Relaxed structures from a DFT study of CH3CH2C adsorbed on Si-terminated IrSi(011) (axes b < a < c)

They can include metastable forms and reference structures, such as a clean host or a free molecule. Learned potentials proposed many of the starting structures, and made any amorphous part.

A slab (C3H5Ir48Si48), relaxed in rev-vdW-DF2 with the first 48 atoms held:
104
Lattice="13.176 0 0 -5.5698 11.9409 0 0 0 25" pbc="T T F"
Si 6.923 2.416 6
Si -0.296 2.818 6
Si 2.237 5.401 6
Si 8.194 5.803 6
Si -2.449 8.386 6
Si 3.507 8.788 6
Si 6.04 11.371 6
Si -1.179 11.774 6
Ir 0.398 0.6 6.788
Ir 4.62 2.107 6.788
Ir 8.888 3.585 6.788
Ir -0.066 5.092 6.788
Ir 4.201 6.571 6.788
Ir 8.423 8.078 6.788
Ir -0.485 9.556 6.788
Ir 3.737 11.063 6.788
Ir 6.696 0.194 7.05
Ir 10.963 1.672 7.05
Ir 2.009 3.179 7.05
Ir 6.277 4.657 7.05
Ir -2.677 6.164 7.05
Ir 1.59 7.643 7.05
Ir 5.812 9.15 7.05
Ir -3.096 10.628 7.05
Si 2.703 0.961 7.837
Si 8.66 1.364 7.837
Si 11.193 3.947 7.837
Si 3.973 4.349 7.837
Si 6.506 6.932 7.837
Si -0.713 7.334 7.837
Si 1.82 9.917 7.837
Si 7.777 10.319 7.837
Si 12.434 0.724 8.916
Si 5.215 1.126 8.916
Si 7.747 3.709 8.916
Si 0.528 4.111 8.916
Si 3.061 6.694 8.916
Si 9.018 7.096 8.916
Si -1.625 9.68 8.916
Si 4.331 10.082 8.916
Ir 10.131 0.415 9.704
Ir 1.222 1.894 9.704
Ir 5.444 3.401 9.704
Ir 9.712 4.879 9.704
Ir 0.758 6.386 9.704
Ir 5.025 7.864 9.704
Ir -3.929 9.371 9.704
Ir 0.339 10.849 9.704
Ir 7.524 1.498 9.906
Ir -1.377 2.978 9.914
Ir 2.836 4.496 9.927
Ir 7.116 5.963 9.914
Ir -1.849 7.476 9.911
Ir 2.424 8.943 9.915
Ir 6.643 10.46 9.922
Ir -2.256 11.938 9.927
Si 3.521 2.285 10.735
Si 9.501 2.65 10.738
Si -1.186 5.26 10.735
Si 4.843 5.616 10.728
Si 7.31 8.245 10.74
Si 0.129 8.62 10.749
Si 2.637 11.22 10.735
Si -4.551 11.61 10.746
Si 6.12 2.478 11.85
Si 1.401 5.496 11.848
Si 0.111 2.148 11.889
Si 8.583 5.114 11.873
Si 3.893 8.08 11.892
Si -3.25 8.464 11.884
Si -0.784 11.067 11.878
Si 5.255 11.438 11.886
Ir 6.841 0.27 12.563
Ir 10.971 1.846 12.581
Ir 2.15 3.284 12.618
Ir 6.268 4.794 12.572
Ir -2.547 6.251 12.58
Ir 1.586 7.82 12.605
Ir 5.939 9.211 12.593
Ir -3.093 10.796 12.604
Ir 4.199 1.331 12.761
Ir 8.36 2.869 12.797
Ir -0.513 4.335 12.799
Ir 3.638 5.811 12.765
Ir 7.977 7.3 12.788
Ir -1.015 8.847 12.81
Ir 3.308 10.29 12.798
Ir 7.489 11.841 12.799
Si 9.093 0.632 13.402
Si 1.874 1.056 13.421
Si 10.331 4.036 13.416
Si -0.295 6.611 13.423
Si 5.631 6.97 13.43
Si 8.195 9.581 13.407
Si 0.971 10.007 13.424
Si 4.639 3.488 13.717
C 3.057 4.274 14.212
H 1.455 5.202 15.271
C 2.394 4.657 15.491
H 2.083 3.721 15.996
H 3.526 6.453 15.973
C 3.278 5.483 16.43
H 4.22 4.956 16.648
H 2.758 5.67 17.38

A slab (C3H5Ir48Si48), relaxed in rev-vdW-DF2 with the first 48 atoms held:
104
Lattice="13.176 0 0 -5.5698 11.9409 0 0 0 25" pbc="T T F"
Si 6.923 2.416 6
Si -0.296 2.818 6
Si 2.237 5.401 6
Si 8.194 5.803 6
Si -2.449 8.386 6
Si 3.507 8.788 6
Si 6.04 11.371 6
Si -1.179 11.774 6
Ir 0.398 0.6 6.788
Ir 4.62 2.107 6.788
Ir 8.888 3.585 6.788
Ir -0.066 5.092 6.788
Ir 4.201 6.571 6.788
Ir 8.423 8.078 6.788
Ir -0.485 9.556 6.788
Ir 3.737 11.063 6.788
Ir 6.696 0.194 7.05
Ir 10.963 1.672 7.05
Ir 2.009 3.179 7.05
Ir 6.277 4.657 7.05
Ir -2.677 6.164 7.05
Ir 1.59 7.643 7.05
Ir 5.812 9.15 7.05
Ir -3.096 10.628 7.05
Si 2.703 0.961 7.837
Si 8.66 1.364 7.837
Si 11.193 3.947 7.837
Si 3.973 4.349 7.837
Si 6.506 6.932 7.837
Si -0.713 7.334 7.837
Si 1.82 9.917 7.837
Si 7.777 10.319 7.837
Si 12.434 0.724 8.916
Si 5.215 1.126 8.916
Si 7.747 3.709 8.916
Si 0.528 4.111 8.916
Si 3.061 6.694 8.916
Si 9.018 7.096 8.916
Si -1.625 9.68 8.916
Si 4.331 10.082 8.916
Ir 10.131 0.415 9.704
Ir 1.222 1.894 9.704
Ir 5.444 3.401 9.704
Ir 9.712 4.879 9.704
Ir 0.758 6.386 9.704
Ir 5.025 7.864 9.704
Ir -3.929 9.371 9.704
Ir 0.339 10.849 9.704
Ir 7.524 1.499 9.906
Ir -1.377 2.978 9.915
Ir 2.836 4.496 9.926
Ir 7.115 5.963 9.917
Ir -1.849 7.476 9.91
Ir 2.425 8.943 9.913
Ir 6.644 10.46 9.922
Ir -2.255 11.938 9.927
Si 3.523 2.286 10.732
Si 9.501 2.65 10.74
Si -1.185 5.26 10.736
Si 4.842 5.615 10.735
Si 7.309 8.245 10.742
Si 0.128 8.62 10.747
Si 2.638 11.22 10.736
Si -4.551 11.61 10.746
Si 6.123 2.483 11.849
Si 1.403 5.498 11.847
Si 0.111 2.153 11.89
Si 8.583 5.117 11.875
Si 3.899 8.086 11.892
Si -3.248 8.465 11.884
Si -0.781 11.066 11.878
Si 5.257 11.442 11.887
Ir 6.842 0.273 12.563
Ir 10.973 1.848 12.586
Ir 2.152 3.288 12.615
Ir 6.269 4.797 12.584
Ir -2.545 6.253 12.581
Ir 1.59 7.823 12.599
Ir 5.942 9.216 12.598
Ir -3.091 10.796 12.602
Ir 4.202 1.331 12.757
Ir 8.362 2.872 12.8
Ir -0.511 4.338 12.802
Ir 3.639 5.817 12.771
Ir 7.978 7.302 12.789
Ir -1.012 8.848 12.81
Ir 3.31 10.294 12.8
Ir 7.492 11.844 12.801
Si 9.094 0.635 13.403
Si 1.879 1.057 13.411
Si 10.333 4.039 13.418
Si -0.291 6.612 13.424
Si 5.633 6.976 13.435
Si 8.198 9.583 13.408
Si 0.974 10.009 13.424
Si 4.64 3.481 13.72
C 3.064 4.278 14.209
H 1.57 5.378 15.268
C 2.417 4.699 15.485
H 1.114 2.98 15.798
H 3.151 5.284 16.069
C 1.915 3.517 16.328
H 2.73 2.807 16.535
H 1.514 3.877 17.287

A slab (C3H5Ir48Si48), relaxed in rev-vdW-DF2 with the first 48 atoms held:
104
Lattice="13.176 0 0 -5.5698 11.9409 0 0 0 25" pbc="T T F"
Si 6.923 2.416 6
Si -0.296 2.818 6
Si 2.237 5.401 6
Si 8.194 5.803 6
Si -2.449 8.386 6
Si 3.507 8.788 6
Si 6.04 11.371 6
Si -1.179 11.774 6
Ir 0.398 0.6 6.788
Ir 4.62 2.107 6.788
Ir 8.888 3.585 6.788
Ir -0.066 5.092 6.788
Ir 4.201 6.571 6.788
Ir 8.423 8.078 6.788
Ir -0.485 9.556 6.788
Ir 3.737 11.063 6.788
Ir 6.696 0.194 7.05
Ir 10.963 1.672 7.05
Ir 2.009 3.179 7.05
Ir 6.277 4.657 7.05
Ir -2.677 6.164 7.05
Ir 1.59 7.643 7.05
Ir 5.812 9.15 7.05
Ir -3.096 10.628 7.05
Si 2.703 0.961 7.837
Si 8.66 1.364 7.837
Si 11.193 3.947 7.837
Si 3.973 4.349 7.837
Si 6.506 6.932 7.837
Si -0.713 7.334 7.837
Si 1.82 9.917 7.837
Si 7.777 10.319 7.837
Si 12.434 0.724 8.916
Si 5.215 1.126 8.916
Si 7.747 3.709 8.916
Si 0.528 4.111 8.916
Si 3.061 6.694 8.916
Si 9.018 7.096 8.916
Si -1.625 9.68 8.916
Si 4.331 10.082 8.916
Ir 10.131 0.415 9.704
Ir 1.222 1.894 9.704
Ir 5.444 3.401 9.704
Ir 9.712 4.879 9.704
Ir 0.758 6.386 9.704
Ir 5.025 7.864 9.704
Ir -3.929 9.371 9.704
Ir 0.339 10.849 9.704
Ir 3.319 0.008 9.925
Ir 7.52 1.506 9.918
Ir -1.371 2.981 9.923
Ir 2.857 4.505 9.939
Ir 7.116 5.97 9.92
Ir -1.851 7.47 9.908
Ir 6.647 10.464 9.919
Ir 2.415 8.941 9.987
Si -1.175 5.264 10.732
Si 0.112 8.636 10.715
Si 3.507 2.284 10.767
Si 9.51 2.654 10.75
Si 4.823 5.648 10.75
Si 7.325 8.255 10.756
Si 2.622 11.25 10.758
Si -4.539 11.61 10.751
Si 1.493 5.515 11.849
Si 0.146 2.16 11.884
Si 6.143 2.529 11.885
Si 8.591 5.146 11.878
Si 3.953 8.169 11.87
Si -3.177 8.509 11.883
Si -0.721 11.124 11.883
Si 5.279 11.487 11.887
Ir 6.87 0.336 12.647
Ir 11.002 1.881 12.611
Ir 2.183 3.316 12.629
Ir 6.247 4.897 12.573
Ir -2.524 6.279 12.587
Ir 5.996 9.278 12.622
Ir -3.02 10.827 12.609
Ir 4.213 1.363 12.83
Ir 8.376 2.915 12.805
Ir -0.472 4.354 12.79
Ir 8.04 7.346 12.813
Ir -0.895 8.853 12.825
Ir 3.329 10.33 12.806
Ir 7.526 11.858 12.815
Ir 1.738 7.767 12.982
Ir 3.715 5.904 13.172
Si 9.131 0.673 13.425
Si 1.885 1.082 13.435
Si 10.357 4.069 13.408
Si -0.323 6.604 13.417
Si 8.27 9.63 13.417
Si 4.431 3.622 13.471
Si 5.758 7.088 13.455
Si 1.008 10.082 13.468
C 2.577 6.816 14.434
C 2.429 6.757 15.903
H 1.781 5.871 16.08
H 0.825 8.207 16.198
H 3.406 6.491 16.344
H 2.462 8.88 16.382
C 1.836 7.997 16.576
H 1.776 7.845 17.663

A slab (C3H5Ir48Si48), relaxed in rev-vdW-DF2 with the first 48 atoms held:
104
Lattice="13.176 0 0 -5.5698 11.9409 0 0 0 25" pbc="T T F"
Si 6.923 2.416 6
Si -0.296 2.818 6
Si 2.237 5.401 6
Si 8.194 5.803 6
Si -2.449 8.386 6
Si 3.507 8.788 6
Si 6.04 11.371 6
Si -1.179 11.774 6
Ir 0.398 0.6 6.788
Ir 4.62 2.107 6.788
Ir 8.888 3.585 6.788
Ir -0.066 5.092 6.788
Ir 4.201 6.571 6.788
Ir 8.423 8.078 6.788
Ir -0.485 9.556 6.788
Ir 3.737 11.063 6.788
Ir 6.696 0.194 7.05
Ir 10.963 1.672 7.05
Ir 2.009 3.179 7.05
Ir 6.277 4.657 7.05
Ir -2.677 6.164 7.05
Ir 1.59 7.643 7.05
Ir 5.812 9.15 7.05
Ir -3.096 10.628 7.05
Si 2.703 0.961 7.837
Si 8.66 1.364 7.837
Si 11.193 3.947 7.837
Si 3.973 4.349 7.837
Si 6.506 6.932 7.837
Si -0.713 7.334 7.837
Si 1.82 9.917 7.837
Si 7.777 10.319 7.837
Si 12.434 0.724 8.916
Si 5.215 1.126 8.916
Si 7.747 3.709 8.916
Si 0.528 4.111 8.916
Si 3.061 6.694 8.916
Si 9.018 7.096 8.916
Si -1.625 9.68 8.916
Si 4.331 10.082 8.916
Ir 10.131 0.415 9.704
Ir 1.222 1.894 9.704
Ir 5.444 3.401 9.704
Ir 9.712 4.879 9.704
Ir 0.758 6.386 9.704
Ir 5.025 7.864 9.704
Ir -3.929 9.371 9.704
Ir 0.339 10.849 9.704
Ir 3.316 0.002 9.932
Ir 7.526 1.498 9.906
Ir -1.375 2.976 9.911
Ir 2.837 4.494 9.935
Ir 7.113 5.966 9.916
Ir -1.848 7.477 9.911
Ir 2.426 8.945 9.911
Ir 6.646 10.461 9.923
Si 3.51 2.295 10.749
Si 9.506 2.649 10.74
Si -1.183 5.258 10.732
Si 7.31 8.246 10.744
Si 0.129 8.623 10.743
Si 2.641 11.219 10.739
Si 4.83 5.622 10.757
Si -4.548 11.612 10.752
Si 6.137 2.482 11.834
Si 0.137 2.165 11.895
Si 8.593 5.122 11.87
Si 1.426 5.496 11.853
Si 3.912 8.085 11.896
Si -3.244 8.479 11.885
Si -0.773 11.076 11.876
Si 5.267 11.45 11.887
Ir 6.853 0.279 12.567
Ir 10.986 1.857 12.586
Ir 6.284 4.807 12.573
Ir -2.542 6.26 12.579
Ir 1.601 7.832 12.591
Ir 5.951 9.225 12.601
Ir -3.082 10.81 12.617
Ir 2.172 3.312 12.696
Ir 4.21 1.333 12.759
Ir 8.37 2.877 12.801
Ir -0.505 4.344 12.799
Ir 3.644 5.825 12.829
Ir 7.986 7.307 12.793
Ir -1.005 8.86 12.811
Ir 3.321 10.297 12.805
Ir 7.501 11.855 12.807
Si 9.107 0.642 13.398
Si 1.884 1.07 13.437
Si 10.34 4.046 13.417
Si -0.294 6.627 13.375
Si 5.648 6.984 13.444
Si 8.205 9.592 13.41
Si 0.984 10.014 13.424
Si 4.696 3.466 13.692
C 3.166 4.272 14.284
H 0.582 4.721 15.519
H 1.475 6.27 15.535
C 2.741 4.51 15.703
C 1.436 5.256 15.963
H 2.693 3.518 16.193
H 3.572 5.046 16.2
H 1.259 5.348 17.045
